Relaxed structures from a DFT study of the aqueous cleavage of the Ge-O bond of GeH2(SiH3)-OH (a cluster model of SiGe) by OH⁻; 3 further explicit waters

They can include metastable forms and fragments. Learned potentials proposed many of the starting structures.

The products' complex (1 Ge, 13 H, 5 O and 1 Si atoms, charge -1, singlet), relaxed in B3LYP-D4 in a continuum of water:
20
pbc="F F F"
Si 2.094 -2.322 -1.083
Ge 1.303 -0.058 -1.217
O -2.011 3.067 1.223
O -0.036 0.192 -0.071
O -2.217 1.284 -0.937
O 0.378 1.778 1.936
O -0.826 -1.95 1.198
H 2.563 -2.639 0.293
H 1.015 -3.283 -1.438
H 3.232 -2.544 -2.018
H 0.815 0.257 -2.658
H 2.455 0.934 -0.89
H -2.198 2.489 0.448
H -1.178 2.684 1.581
H -2.914 0.621 -0.831
H -1.359 0.819 -0.633
H 0.257 1.127 1.159
H 0.317 1.232 2.734
H -1.164 -2.556 0.524
H -0.524 -1.131 0.683

An intermediate (1 Ge, 13 H, 5 O and 1 Si atoms, charge -1, singlet), relaxed in B3LYP-D4 in a continuum of water:
20
pbc="F F F"
Si 1.642 0.383 0.969
Ge -0.484 -0.688 1.22
O 0.265 -2.429 0.408
O -1.409 1.056 1.782
O -1.116 2.462 -0.421
O 0.691 -1.712 -2.085
O -0.502 0.787 -2.608
H 2.747 -0.552 1.322
H 1.86 0.817 -0.436
H 1.771 1.587 1.837
H -0.805 -1.376 2.565
H -1.538 -0.76 0.104
H -1.263 1.974 0.451
H -0.962 1.468 2.536
H -0.697 1.289 -1.786
H -1.96 2.894 -0.617
H 0.552 -2.038 -1.138
H 0.251 -2.368 -2.644
H 1.062 -2.729 0.872
H -0.106 -0.068 -2.329
